Relaxed structures from a DFT study of an adlayer of (CH3)3CN on Si-terminated Mo3Si(110)

They can include metastable forms and reference structures, such as a clean host or a free molecule. Learned potentials proposed many of the starting structures, and made any amorphous part.

A slab (C4H9Mo72NSi36), relaxed in rev-vdW-DF2 with the first 48 atoms held:
122
Lattice="14.6733 0 0 -4.8911 13.8341 0 0 0 25" pbc="T T F"
Si 7.337 0 6
Si 3.261 1.153 6
Si -0.815 2.306 6
Si 9.782 3.459 6
Si 5.706 4.611 6
Si 1.63 5.764 6
Si -2.446 6.917 6
Si 8.152 8.07 6
Si 4.076 9.223 6
Si 0 10.376 6
Si -4.076 11.528 6
Si 6.522 12.681 6
Mo 0.815 0.288 6.865
Mo 9.782 0.865 6.865
Mo 7.337 2.594 6.865
Mo 1.63 3.17 6.865
Mo -0.815 4.9 6.865
Mo 8.152 5.476 6.865
Mo 5.706 7.205 6.865
Mo 0 7.782 6.865
Mo -2.446 9.511 6.865
Mo 6.521 10.087 6.865
Mo 4.076 11.817 6.865
Mo -1.63 12.393 6.865
Mo 5.299 0.576 7.729
Mo 12.635 0.576 7.729
Mo 4.484 2.882 7.729
Mo 11.82 2.882 7.729
Mo 3.668 5.188 7.729
Mo 11.005 5.188 7.729
Mo 2.853 7.493 7.729
Mo 10.19 7.493 7.729
Mo 2.038 9.799 7.729
Mo 9.375 9.799 7.729
Mo 1.223 12.105 7.729
Mo 8.559 12.105 7.729
Mo 8.152 0.288 8.594
Mo 2.446 0.865 8.594
Mo 0 2.594 8.594
Mo 8.967 3.17 8.594
Mo 6.522 4.9 8.594
Mo 0.815 5.476 8.594
Mo -1.63 7.205 8.594
Mo 7.337 7.782 8.594
Mo 4.891 9.511 8.594
Mo -0.815 10.087 8.594
Mo -3.261 11.817 8.594
Mo 5.706 12.393 8.594
Si 0.015 0.002 9.431
Si 10.58 1.149 9.434
Si 6.533 2.315 9.438
Si 2.427 3.454 9.438
Si -1.623 4.614 9.43
Si 8.945 5.758 9.442
Si 4.899 6.927 9.441
Si 0.808 8.066 9.446
Si -3.241 9.226 9.442
Si 7.329 10.367 9.427
Si 3.275 11.535 9.435
Si -0.829 12.671 9.436
Mo 4.174 1.472 10.317
Mo 12.945 1.984 10.32
Mo 10.687 3.782 10.323
Mo 4.796 4.313 10.316
Mo 2.536 6.092 10.347
Mo 11.316 6.593 10.318
Mo 9.063 8.388 10.32
Mo 3.17 8.905 10.313
Mo 0.914 10.686 10.316
Mo 9.689 11.2 10.319
Mo 7.438 13.007 10.315
Mo 1.534 13.509 10.314
Mo -0.415 6.326 11.145
Mo 5.323 10.975 11.132
Mo 1.22 1.703 11.158
Mo 8.551 1.735 11.164
Mo 0.376 3.994 11.155
Mo 7.733 4.035 11.168
Mo 6.912 6.337 11.184
Mo -1.203 8.637 11.175
Mo 6.113 8.641 11.152
Mo -2.025 10.94 11.166
Mo -2.852 13.239 11.16
Mo 4.482 13.267 11.158
Mo 11.329 1.413 12.108
Mo 5.772 2.046 12.11
Mo 3.191 3.674 12.08
Mo 12.299 4.34 12.108
Mo 9.711 6.026 12.112
Mo 10.673 8.948 12.111
Mo 8.078 10.635 12.104
Mo 2.523 11.264 12.106
Mo -0.067 12.923 12.105
Mo 9.044 13.557 12.111
Mo 4.085 6.714 12.199
Mo 1.575 8.275 12.156
Si 4.066 9.295 12.648
Si 3.342 1.148 12.689
Si 13.766 2.25 12.695
Si 9.852 3.485 12.692
Si 5.597 4.595 12.698
Si 1.631 5.64 12.684
Si 12.156 6.88 12.688
Si 8.228 8.095 12.689
Si 0.105 10.368 12.707
Si 10.525 11.487 12.69
Si 6.6 12.709 12.684
Si 2.366 13.803 12.685
N 2.358 6.931 13.661
H 0.331 6.052 15.24
C 2.316 6.962 15.155
H 0.317 7.835 15.157
H 2.542 4.796 15.341
H 2.517 9.13 15.307
H 4.078 5.698 15.401
H 4.068 8.245 15.383
C 0.842 6.966 15.585
C 3.021 5.719 15.709
C 3.008 8.22 15.684
H 0.761 7.011 16.681
H 2.976 5.715 16.808
H 2.966 8.233 16.783

A slab (C4H9Mo72NSi36), relaxed in rev-vdW-DF2 with the first 48 atoms held:
122
Lattice="14.6733 0 0 -4.8911 13.8341 0 0 0 25" pbc="T T F"
Si 7.337 0 6
Si 3.261 1.153 6
Si -0.815 2.306 6
Si 9.782 3.459 6
Si 5.706 4.611 6
Si 1.63 5.764 6
Si -2.446 6.917 6
Si 8.152 8.07 6
Si 4.076 9.223 6
Si 0 10.376 6
Si -4.076 11.528 6
Si 6.522 12.681 6
Mo 0.815 0.288 6.865
Mo 9.782 0.865 6.865
Mo 7.337 2.594 6.865
Mo 1.63 3.17 6.865
Mo -0.815 4.9 6.865
Mo 8.152 5.476 6.865
Mo 5.706 7.205 6.865
Mo 0 7.782 6.865
Mo -2.446 9.511 6.865
Mo 6.521 10.087 6.865
Mo 4.076 11.817 6.865
Mo -1.63 12.393 6.865
Mo 5.299 0.576 7.729
Mo 12.635 0.576 7.729
Mo 4.484 2.882 7.729
Mo 11.82 2.882 7.729
Mo 3.668 5.188 7.729
Mo 11.005 5.188 7.729
Mo 2.853 7.493 7.729
Mo 10.19 7.493 7.729
Mo 2.038 9.799 7.729
Mo 9.375 9.799 7.729
Mo 1.223 12.105 7.729
Mo 8.559 12.105 7.729
Mo 8.152 0.288 8.594
Mo 2.446 0.865 8.594
Mo 0 2.594 8.594
Mo 8.967 3.17 8.594
Mo 6.522 4.9 8.594
Mo 0.815 5.476 8.594
Mo -1.63 7.205 8.594
Mo 7.337 7.782 8.594
Mo 4.891 9.511 8.594
Mo -0.815 10.087 8.594
Mo -3.261 11.817 8.594
Mo 5.706 12.393 8.594
Si 0.015 0.002 9.431
Si 10.58 1.149 9.434
Si 6.533 2.315 9.438
Si 2.427 3.454 9.438
Si -1.623 4.614 9.429
Si 8.945 5.758 9.442
Si 4.899 6.927 9.441
Si 0.808 8.065 9.446
Si -3.241 9.226 9.442
Si 7.329 10.367 9.427
Si 3.275 11.535 9.435
Si -0.829 12.671 9.436
Mo 4.173 1.472 10.317
Mo 12.945 1.984 10.32
Mo 10.687 3.782 10.323
Mo 4.796 4.313 10.316
Mo 2.536 6.092 10.348
Mo 11.315 6.593 10.318
Mo 9.063 8.388 10.32
Mo 3.17 8.905 10.313
Mo 0.914 10.686 10.316
Mo 9.689 11.2 10.319
Mo 7.437 13.007 10.315
Mo 1.534 13.509 10.314
Mo -0.415 6.326 11.145
Mo 5.323 10.975 11.132
Mo 1.22 1.703 11.158
Mo 8.551 1.735 11.164
Mo 0.376 3.994 11.155
Mo 7.733 4.035 11.168
Mo 6.911 6.337 11.184
Mo -1.203 8.637 11.175
Mo 6.113 8.641 11.152
Mo -2.026 10.941 11.166
Mo -2.852 13.239 11.161
Mo 4.482 13.267 11.158
Mo 11.328 1.413 12.108
Mo 5.772 2.046 12.11
Mo 3.191 3.674 12.08
Mo 12.298 4.34 12.108
Mo 9.71 6.026 12.112
Mo 10.673 8.948 12.111
Mo 8.077 10.635 12.104
Mo 2.523 11.264 12.106
Mo -0.068 12.923 12.105
Mo 9.044 13.557 12.111
Mo 4.084 6.714 12.2
Mo 1.576 8.276 12.157
Si 4.066 9.295 12.648
Si 3.341 1.148 12.689
Si 13.765 2.25 12.695
Si 9.852 3.485 12.692
Si 5.597 4.596 12.699
Si 1.63 5.639 12.684
Si 12.155 6.88 12.688
Si 8.228 8.095 12.689
Si 0.105 10.368 12.707
Si 10.525 11.487 12.69
Si 6.6 12.709 12.685
Si 2.366 13.803 12.685
N 2.353 6.932 13.661
H 0.308 6.087 15.236
C 2.31 6.964 15.156
H 0.325 7.87 15.161
H 2.494 4.795 15.348
H 2.546 9.127 15.306
H 4.048 5.667 15.396
H 4.082 8.216 15.385
C 0.835 6.991 15.585
C 2.994 5.709 15.711
C 3.022 8.21 15.685
H 0.755 7.033 16.681
H 2.954 5.71 16.81
H 2.977 8.224 16.784

A slab (C4H9Mo72NSi36), relaxed in rev-vdW-DF2 with the first 48 atoms held:
122
Lattice="14.6733 0 0 -4.8911 13.8341 0 0 0 25" pbc="T T F"
Si 7.337 0 6
Si 3.261 1.153 6
Si -0.815 2.306 6
Si 9.782 3.459 6
Si 5.706 4.611 6
Si 1.63 5.764 6
Si -2.446 6.917 6
Si 8.152 8.07 6
Si 4.076 9.223 6
Si 0 10.376 6
Si -4.076 11.528 6
Si 6.522 12.681 6
Mo 0.815 0.288 6.865
Mo 9.782 0.865 6.865
Mo 7.337 2.594 6.865
Mo 1.63 3.17 6.865
Mo -0.815 4.9 6.865
Mo 8.152 5.476 6.865
Mo 5.706 7.205 6.865
Mo 0 7.782 6.865
Mo -2.446 9.511 6.865
Mo 6.521 10.087 6.865
Mo 4.076 11.817 6.865
Mo -1.63 12.393 6.865
Mo 5.299 0.576 7.729
Mo 12.635 0.576 7.729
Mo 4.484 2.882 7.729
Mo 11.82 2.882 7.729
Mo 3.668 5.188 7.729
Mo 11.005 5.188 7.729
Mo 2.853 7.493 7.729
Mo 10.19 7.493 7.729
Mo 2.038 9.799 7.729
Mo 9.375 9.799 7.729
Mo 1.223 12.105 7.729
Mo 8.559 12.105 7.729
Mo 8.152 0.288 8.594
Mo 2.446 0.865 8.594
Mo 0 2.594 8.594
Mo 8.967 3.17 8.594
Mo 6.522 4.9 8.594
Mo 0.815 5.476 8.594
Mo -1.63 7.205 8.594
Mo 7.337 7.782 8.594
Mo 4.891 9.511 8.594
Mo -0.815 10.087 8.594
Mo -3.261 11.817 8.594
Mo 5.706 12.393 8.594
Si 0.015 0.007 9.434
Si 10.579 1.145 9.443
Si 6.539 2.307 9.437
Si 2.43 3.459 9.439
Si -1.61 4.619 9.443
Si 8.958 5.757 9.433
Si 4.91 6.924 9.439
Si 0.802 8.074 9.44
Si -3.248 9.223 9.426
Si 7.327 10.372 9.427
Si 3.269 11.528 9.446
Si -0.831 12.678 9.436
Mo 4.173 1.475 10.315
Mo 12.948 1.983 10.319
Mo 10.696 3.777 10.319
Mo 4.796 4.284 10.317
Mo 2.525 6.106 10.316
Mo 11.32 6.592 10.32
Mo 9.065 8.391 10.32
Mo 3.166 8.907 10.347
Mo 0.904 10.699 10.312
Mo 9.682 11.207 10.319
Mo 7.433 13.005 10.318
Mo 1.541 13.502 10.316
Mo 5.313 10.945 11.145
Mo -2.069 10.955 11.131
Mo 1.224 1.738 11.163
Mo 8.558 1.714 11.168
Mo 0.415 4.041 11.168
Mo 7.757 4.02 11.16
Mo -0.39 6.349 11.184
Mo 6.947 6.321 11.159
Mo -1.218 8.642 11.152
Mo 6.164 8.635 11.154
Mo 4.474 13.238 11.174
Mo -2.858 13.266 11.16
Mo 11.345 1.405 12.111
Mo 5.788 2.024 12.105
Mo 3.191 3.727 12.11
Mo 12.303 4.347 12.111
Mo 9.718 6.013 12.111
Mo 4.176 6.616 12.08
Mo 10.68 8.964 12.105
Mo 8.084 10.631 12.107
Mo -0.075 12.939 12.106
Mo 9.04 13.572 12.108
Mo 1.571 8.421 12.2
Mo 2.537 11.21 12.158
Si -0.038 10.439 12.648
Si 3.341 1.179 12.686
Si 13.782 2.278 12.688
Si 9.867 3.474 12.69
Si 5.647 4.556 12.689
Si 1.726 5.821 12.698
Si 12.156 6.888 12.689
Si 8.258 8.084 12.695
Si 4.155 9.125 12.684
Si 10.521 11.503 12.687
Si 6.599 12.698 12.688
Si 2.368 13.762 12.708
N 2.78 9.672 13.661
C 2.794 9.724 15.156
H 4.904 10.289 15.236
H 3.778 11.671 15.154
H 4.002 7.913 15.343
H 1.259 11.267 15.307
H 2.244 7.627 15.404
H 0.627 9.597 15.384
C 3.928 10.668 15.583
C 3.044 8.318 15.711
C 1.46 10.253 15.685
H 3.964 10.755 16.679
H 3.082 8.345 16.81
H 1.485 10.291 16.784

A slab (C4H9Mo72NSi36), relaxed in rev-vdW-DF2 with the first 48 atoms held:
122
Lattice="14.6733 0 0 -4.8911 13.8341 0 0 0 25" pbc="T T F"
Si 7.337 0 6
Si 3.261 1.153 6
Si -0.815 2.306 6
Si 9.782 3.459 6
Si 5.706 4.611 6
Si 1.63 5.764 6
Si -2.446 6.917 6
Si 8.152 8.07 6
Si 4.076 9.223 6
Si 0 10.376 6
Si -4.076 11.528 6
Si 6.522 12.681 6
Mo 0.815 0.288 6.865
Mo 9.782 0.865 6.865
Mo 7.337 2.594 6.865
Mo 1.63 3.17 6.865
Mo -0.815 4.9 6.865
Mo 8.152 5.476 6.865
Mo 5.706 7.205 6.865
Mo 0 7.782 6.865
Mo -2.446 9.511 6.865
Mo 6.521 10.087 6.865
Mo 4.076 11.817 6.865
Mo -1.63 12.393 6.865
Mo 5.299 0.576 7.729
Mo 12.635 0.576 7.729
Mo 4.484 2.882 7.729
Mo 11.82 2.882 7.729
Mo 3.668 5.188 7.729
Mo 11.005 5.188 7.729
Mo 2.853 7.493 7.729
Mo 10.19 7.493 7.729
Mo 2.038 9.799 7.729
Mo 9.375 9.799 7.729
Mo 1.223 12.105 7.729
Mo 8.559 12.105 7.729
Mo 8.152 0.288 8.594
Mo 2.446 0.865 8.594
Mo 0 2.594 8.594
Mo 8.967 3.17 8.594
Mo 6.522 4.9 8.594
Mo 0.815 5.476 8.594
Mo -1.63 7.205 8.594
Mo 7.337 7.782 8.594
Mo 4.891 9.511 8.594
Mo -0.815 10.087 8.594
Mo -3.261 11.817 8.594
Mo 5.706 12.393 8.594
Si 0.015 0.002 9.431
Si 10.58 1.149 9.434
Si 6.533 2.315 9.438
Si 2.427 3.453 9.438
Si -1.623 4.614 9.43
Si 8.945 5.758 9.442
Si 4.899 6.927 9.441
Si 0.808 8.066 9.445
Si -3.241 9.226 9.442
Si 7.329 10.367 9.427
Si 3.275 11.535 9.436
Si -0.829 12.671 9.436
Mo 4.174 1.472 10.317
Mo 12.945 1.984 10.32
Mo 10.687 3.782 10.323
Mo 4.796 4.313 10.316
Mo 2.537 6.092 10.347
Mo 11.316 6.593 10.318
Mo 9.063 8.388 10.32
Mo 3.17 8.905 10.313
Mo 0.914 10.686 10.316
Mo 9.689 11.2 10.319
Mo 7.438 13.007 10.315
Mo 1.534 13.509 10.314
Mo -0.415 6.326 11.145
Mo 5.323 10.975 11.132
Mo 1.22 1.703 11.158
Mo 8.551 1.735 11.164
Mo 0.376 3.994 11.155
Mo 7.733 4.035 11.168
Mo 6.912 6.337 11.184
Mo -1.204 8.637 11.175
Mo 6.113 8.641 11.152
Mo -2.025 10.94 11.166
Mo -2.852 13.239 11.161
Mo 4.482 13.267 11.158
Mo 11.329 1.413 12.108
Mo 5.772 2.046 12.11
Mo 3.191 3.674 12.08
Mo 12.299 4.34 12.108
Mo 9.711 6.026 12.112
Mo 10.673 8.948 12.111
Mo 8.078 10.635 12.104
Mo 2.523 11.264 12.106
Mo -0.067 12.923 12.105
Mo 9.044 13.557 12.111
Mo 4.085 6.715 12.2
Mo 1.574 8.275 12.156
Si 4.066 9.295 12.649
Si 3.342 1.147 12.689
Si 13.766 2.25 12.695
Si 9.852 3.485 12.692
Si 5.597 4.595 12.698
Si 1.632 5.639 12.685
Si 12.156 6.88 12.688
Si 8.228 8.095 12.689
Si 0.105 10.367 12.707
Si 10.525 11.487 12.69
Si 6.6 12.709 12.684
Si 2.366 13.803 12.685
N 2.356 6.932 13.661
H 0.356 5.995 15.243
C 2.313 6.964 15.155
H 0.288 7.776 15.153
H 2.604 4.806 15.34
H 2.45 9.136 15.303
H 4.111 5.753 15.404
H 4.026 8.297 15.384
C 0.839 6.925 15.585
C 3.054 5.742 15.71
C 2.967 8.242 15.683
H 0.756 6.972 16.68
H 3.007 5.736 16.809
H 2.923 8.255 16.782

A slab (C4H9Mo72NSi36), relaxed in rev-vdW-DF2 with the first 48 atoms held:
122
Lattice="14.6733 0 0 -4.8911 13.8341 0 0 0 25" pbc="T T F"
Si 7.337 0 6
Si 3.261 1.153 6
Si -0.815 2.306 6
Si 9.782 3.459 6
Si 5.706 4.611 6
Si 1.63 5.764 6
Si -2.446 6.917 6
Si 8.152 8.07 6
Si 4.076 9.223 6
Si 0 10.376 6
Si -4.076 11.528 6
Si 6.522 12.681 6
Mo 0.815 0.288 6.865
Mo 9.782 0.865 6.865
Mo 7.337 2.594 6.865
Mo 1.63 3.17 6.865
Mo -0.815 4.9 6.865
Mo 8.152 5.476 6.865
Mo 5.706 7.205 6.865
Mo 0 7.782 6.865
Mo -2.446 9.511 6.865
Mo 6.521 10.087 6.865
Mo 4.076 11.817 6.865
Mo -1.63 12.393 6.865
Mo 5.299 0.576 7.729
Mo 12.635 0.576 7.729
Mo 4.484 2.882 7.729
Mo 11.82 2.882 7.729
Mo 3.668 5.188 7.729
Mo 11.005 5.188 7.729
Mo 2.853 7.493 7.729
Mo 10.19 7.493 7.729
Mo 2.038 9.799 7.729
Mo 9.375 9.799 7.729
Mo 1.223 12.105 7.729
Mo 8.559 12.105 7.729
Mo 8.152 0.288 8.594
Mo 2.446 0.865 8.594
Mo 0 2.594 8.594
Mo 8.967 3.17 8.594
Mo 6.522 4.9 8.594
Mo 0.815 5.476 8.594
Mo -1.63 7.205 8.594
Mo 7.337 7.782 8.594
Mo 4.891 9.511 8.594
Mo -0.815 10.087 8.594
Mo -3.261 11.817 8.594
Mo 5.706 12.393 8.594
Si 0.015 0.007 9.434
Si 10.579 1.145 9.442
Si 6.539 2.307 9.437
Si 2.43 3.459 9.439
Si -1.61 4.619 9.443
Si 8.958 5.757 9.433
Si 4.91 6.924 9.439
Si 0.802 8.074 9.44
Si -3.248 9.223 9.426
Si 7.327 10.372 9.427
Si 3.269 11.528 9.446
Si -0.831 12.678 9.436
Mo 4.173 1.475 10.315
Mo 12.949 1.983 10.319
Mo 10.696 3.777 10.319
Mo 4.796 4.284 10.317
Mo 2.525 6.107 10.317
Mo 11.32 6.592 10.32
Mo 9.064 8.391 10.32
Mo 3.166 8.907 10.348
Mo 0.904 10.699 10.312
Mo 9.682 11.207 10.319
Mo 7.433 13.005 10.318
Mo 1.541 13.502 10.316
Mo 5.313 10.945 11.145
Mo -2.07 10.955 11.131
Mo 1.224 1.738 11.163
Mo 8.559 1.714 11.167
Mo 0.415 4.042 11.168
Mo 7.756 4.021 11.16
Mo -0.39 6.349 11.184
Mo 6.947 6.321 11.159
Mo -1.218 8.642 11.152
Mo 6.164 8.635 11.154
Mo 4.474 13.238 11.173
Mo -2.858 13.266 11.16
Mo 11.345 1.405 12.111
Mo 5.788 2.024 12.105
Mo 3.191 3.727 12.11
Mo 12.302 4.347 12.111
Mo 9.718 6.013 12.111
Mo 4.176 6.616 12.081
Mo 10.68 8.964 12.105
Mo 8.084 10.631 12.107
Mo -0.075 12.939 12.105
Mo 9.04 13.572 12.108
Mo 1.571 8.422 12.201
Mo 2.539 11.211 12.156
Si -0.038 10.439 12.649
Si 3.341 1.179 12.686
Si 13.782 2.278 12.688
Si 9.867 3.474 12.69
Si 5.647 4.556 12.689
Si 1.726 5.822 12.698
Si 12.156 6.888 12.689
Si 8.258 8.085 12.695
Si 4.154 9.125 12.685
Si 10.521 11.503 12.687
Si 6.599 12.698 12.688
Si 2.369 13.762 12.708
N 2.78 9.677 13.661
H 3.863 11.636 15.148
C 2.793 9.735 15.156
H 4.926 10.205 15.242
H 3.917 7.871 15.348
H 1.327 11.344 15.297
H 2.148 7.666 15.411
H 0.622 9.704 15.384
C 3.967 10.629 15.582
C 2.98 8.32 15.716
C 1.483 10.325 15.681
H 4.002 10.72 16.678
H 3.02 8.348 16.814
H 1.51 10.367 16.78

A slab (C8H18Mo72N2Si36), relaxed in rev-vdW-DF2 with the first 48 atoms held:
136
Lattice="14.6733 0 0 -4.8911 13.8341 0 0 0 25" pbc="T T F"
Si 7.337 0 6
Si 3.261 1.153 6
Si -0.815 2.306 6
Si 9.782 3.459 6
Si 5.706 4.611 6
Si 1.63 5.764 6
Si -2.446 6.917 6
Si 8.152 8.07 6
Si 4.076 9.223 6
Si 0 10.376 6
Si -4.076 11.528 6
Si 6.522 12.681 6
Mo 0.815 0.288 6.865
Mo 9.782 0.865 6.865
Mo 7.337 2.594 6.865
Mo 1.63 3.17 6.865
Mo -0.815 4.9 6.865
Mo 8.152 5.476 6.865
Mo 5.706 7.205 6.865
Mo 0 7.782 6.865
Mo -2.446 9.511 6.865
Mo 6.521 10.087 6.865
Mo 4.076 11.817 6.865
Mo -1.63 12.393 6.865
Mo 5.299 0.576 7.729
Mo 12.635 0.576 7.729
Mo 4.484 2.882 7.729
Mo 11.82 2.882 7.729
Mo 3.668 5.188 7.729
Mo 11.005 5.188 7.729
Mo 2.853 7.493 7.729
Mo 10.19 7.493 7.729
Mo 2.038 9.799 7.729
Mo 9.375 9.799 7.729
Mo 1.223 12.105 7.729
Mo 8.559 12.105 7.729
Mo 8.152 0.288 8.594
Mo 2.446 0.865 8.594
Mo 0 2.594 8.594
Mo 8.967 3.17 8.594
Mo 6.522 4.9 8.594
Mo 0.815 5.476 8.594
Mo -1.63 7.205 8.594
Mo 7.337 7.782 8.594
Mo 4.891 9.511 8.594
Mo -0.815 10.087 8.594
Mo -3.261 11.817 8.594
Mo 5.706 12.393 8.594
Si 0.008 0.012 9.438
Si 6.543 2.304 9.442
Si 2.438 3.455 9.428
Si -1.611 4.621 9.442
Si 8.959 5.752 9.433
Si 4.908 6.92 9.434
Si 0.799 8.074 9.437
Si -3.252 9.226 9.426
Si 7.322 10.373 9.431
Si 3.262 11.527 9.443
Si -0.836 12.678 9.441
Si 10.588 1.145 9.452
Mo 4.174 1.47 10.317
Mo 12.953 1.989 10.312
Mo 10.699 3.765 10.316
Mo 4.8 4.277 10.317
Mo 2.53 6.108 10.312
Mo 11.32 6.59 10.316
Mo 9.067 8.387 10.318
Mo 3.163 8.909 10.348
Mo 0.897 10.7 10.316
Mo 9.683 11.231 10.316
Mo 7.426 13.009 10.347
Mo 1.542 13.5 10.316
Mo 0.44 4.064 11.137
Mo 6.161 8.608 11.149
Mo 5.281 10.905 11.148
Mo -2.082 10.956 11.137
Mo 1.224 1.733 11.153
Mo 8.579 1.705 11.181
Mo 7.768 4.008 11.165
Mo 6.948 6.303 11.157
Mo -0.392 6.358 11.18
Mo -1.227 8.649 11.152
Mo 4.467 13.224 11.162
Mo -2.875 13.262 11.181
Mo 5.791 2.013 12.107
Mo 3.191 3.724 12.104
Mo 12.307 4.346 12.108
Mo 9.724 5.994 12.107
Mo 4.18 6.6 12.081
Mo 10.673 8.967 12.106
Mo 8.085 10.584 12.075
Mo -0.073 12.938 12.109
Mo 11.367 1.353 12.16
Mo 1.562 8.415 12.193
Mo 2.527 11.201 12.161
Mo 8.979 13.629 12.194
Si -0.823 2.379 12.644
Si -0.046 10.438 12.649
Si 3.339 1.177 12.687
Si 9.894 3.442 12.708
Si 5.653 4.543 12.691
Si 1.725 5.819 12.694
Si 12.154 6.886 12.687
Si 8.26 8.052 12.696
Si 4.141 9.093 12.69
Si 10.49 11.516 12.698
Si 6.522 12.552 12.687
Si 2.374 13.753 12.709
N 12.154 0.004 13.663
N 2.766 9.655 13.664
C 12.14 0.047 15.158
H 10.347 1.285 15.225
C 2.761 9.684 15.159
H 3.651 11.666 15.193
H 5.13 13.368 15.234
H 14.096 0.997 15.346
H 12.725 2.144 15.307
H 4.04 7.922 15.343
H 4.843 10.337 15.26
H 1.167 11.165 15.319
H 2.296 7.563 15.376
H 0.599 9.471 15.362
H 7.076 11.713 15.374
H 8.754 12.313 15.367
C 10.699 0.315 15.611
C 3.85 10.667 15.61
C 13.056 1.16 15.671
C 3.062 8.283 15.702
C 1.402 10.153 15.682
C 7.732 12.534 15.71
H 10.636 0.328 16.709
H 3.878 10.741 16.707
H 13.039 1.177 16.771
H 3.084 8.299 16.802
H 1.415 10.174 16.782
H 7.726 12.549 16.81

A slab (C8H18Mo72N2Si36), relaxed in rev-vdW-DF2 with the first 48 atoms held:
136
Lattice="14.6733 0 0 -4.8911 13.8341 0 0 0 25" pbc="T T F"
Si 7.337 0 6
Si 3.261 1.153 6
Si -0.815 2.306 6
Si 9.782 3.459 6
Si 5.706 4.611 6
Si 1.63 5.764 6
Si -2.446 6.917 6
Si 8.152 8.07 6
Si 4.076 9.223 6
Si 0 10.376 6
Si -4.076 11.528 6
Si 6.522 12.681 6
Mo 0.815 0.288 6.865
Mo 9.782 0.865 6.865
Mo 7.337 2.594 6.865
Mo 1.63 3.17 6.865
Mo -0.815 4.9 6.865
Mo 8.152 5.476 6.865
Mo 5.706 7.205 6.865
Mo 0 7.782 6.865
Mo -2.446 9.511 6.865
Mo 6.521 10.087 6.865
Mo 4.076 11.817 6.865
Mo -1.63 12.393 6.865
Mo 5.299 0.576 7.729
Mo 12.635 0.576 7.729
Mo 4.484 2.882 7.729
Mo 11.82 2.882 7.729
Mo 3.668 5.188 7.729
Mo 11.005 5.188 7.729
Mo 2.853 7.493 7.729
Mo 10.19 7.493 7.729
Mo 2.038 9.799 7.729
Mo 9.375 9.799 7.729
Mo 1.223 12.105 7.729
Mo 8.559 12.105 7.729
Mo 8.152 0.288 8.594
Mo 2.446 0.865 8.594
Mo 0 2.594 8.594
Mo 8.967 3.17 8.594
Mo 6.522 4.9 8.594
Mo 0.815 5.476 8.594
Mo -1.63 7.205 8.594
Mo 7.337 7.782 8.594
Mo 4.891 9.511 8.594
Mo -0.815 10.087 8.594
Mo -3.261 11.817 8.594
Mo 5.706 12.393 8.594
Si 0.006 0.015 9.441
Si 10.591 1.147 9.444
Si 6.532 2.312 9.434
Si 2.434 3.452 9.434
Si -1.624 4.617 9.445
Si 8.961 5.749 9.441
Si 4.912 6.92 9.436
Si 0.807 8.07 9.427
Si -3.246 9.231 9.439
Si 7.321 10.367 9.439
Si 3.269 11.529 9.427
Si -0.836 12.679 9.437
Mo 4.168 1.476 10.322
Mo 12.946 2.001 10.311
Mo 10.694 3.763 10.312
Mo 4.799 4.288 10.322
Mo 2.548 6.091 10.315
Mo 11.321 6.587 10.342
Mo 9.064 8.366 10.313
Mo 3.169 8.901 10.325
Mo 0.906 10.697 10.325
Mo 9.685 11.233 10.314
Mo 7.429 13.012 10.343
Mo 1.528 13.507 10.315
Mo 8.553 1.697 11.142
Mo 0.413 4.067 11.143
Mo -0.399 6.364 11.142
Mo 4.475 13.234 11.141
Mo 1.206 1.734 11.159
Mo 7.761 4.03 11.159
Mo 6.948 6.327 11.181
Mo 6.122 8.621 11.163
Mo -1.199 8.693 11.159
Mo 5.275 10.906 11.158
Mo -2.046 10.977 11.163
Mo -2.873 13.272 11.181
Mo 5.784 2.035 12.105
Mo 3.182 3.729 12.106
Mo 4.152 6.641 12.113
Mo 1.548 8.339 12.107
Mo 10.662 9.01 12.077
Mo 8.088 10.588 12.078
Mo 2.527 11.259 12.107
Mo -0.076 12.958 12.113
Mo 11.348 1.357 12.155
Mo 12.286 4.405 12.159
Mo 9.771 5.954 12.191
Mo 8.977 13.647 12.195
Si 3.33 1.192 12.692
Si 13.816 2.411 12.668
Si 9.824 3.353 12.668
Si 5.636 4.572 12.692
Si 1.704 5.8 12.686
Si -2.447 7.033 12.676
Si 8.262 8.056 12.699
Si 3.99 9.168 12.699
Si 0.085 10.431 12.699
Si 10.486 11.543 12.699
Si 6.525 12.562 12.677
Si 2.372 13.797 12.686
N 12.145 0.012 13.662
N 11.485 5.76 13.663
C 12.107 0.02 15.156
H 10.173 1.03 15.175
H -1.405 4.486 15.226
C 11.497 5.757 15.158
H 5.171 13.085 15.23
H 12.476 2.16 15.319
H 10.814 3.691 15.331
H -1.047 6.231 15.255
H 10.05 7.384 15.326
H 11.751 7.921 15.338
H 7.282 11.675 15.325
H 13.951 1.16 15.406
H 9.502 4.9 15.371
H 8.881 12.461 15.377
C 10.637 0.121 15.59
C -1.743 5.457 15.619
C 12.891 1.216 15.7
C 10.536 4.692 15.692
C 11.061 7.132 15.681
C 7.832 12.558 15.694
H 10.56 0.154 16.687
H -1.689 5.433 16.718
H 12.837 1.23 16.799
H 10.561 4.682 16.792
H 11.058 7.136 16.781
H 7.796 12.548 16.794
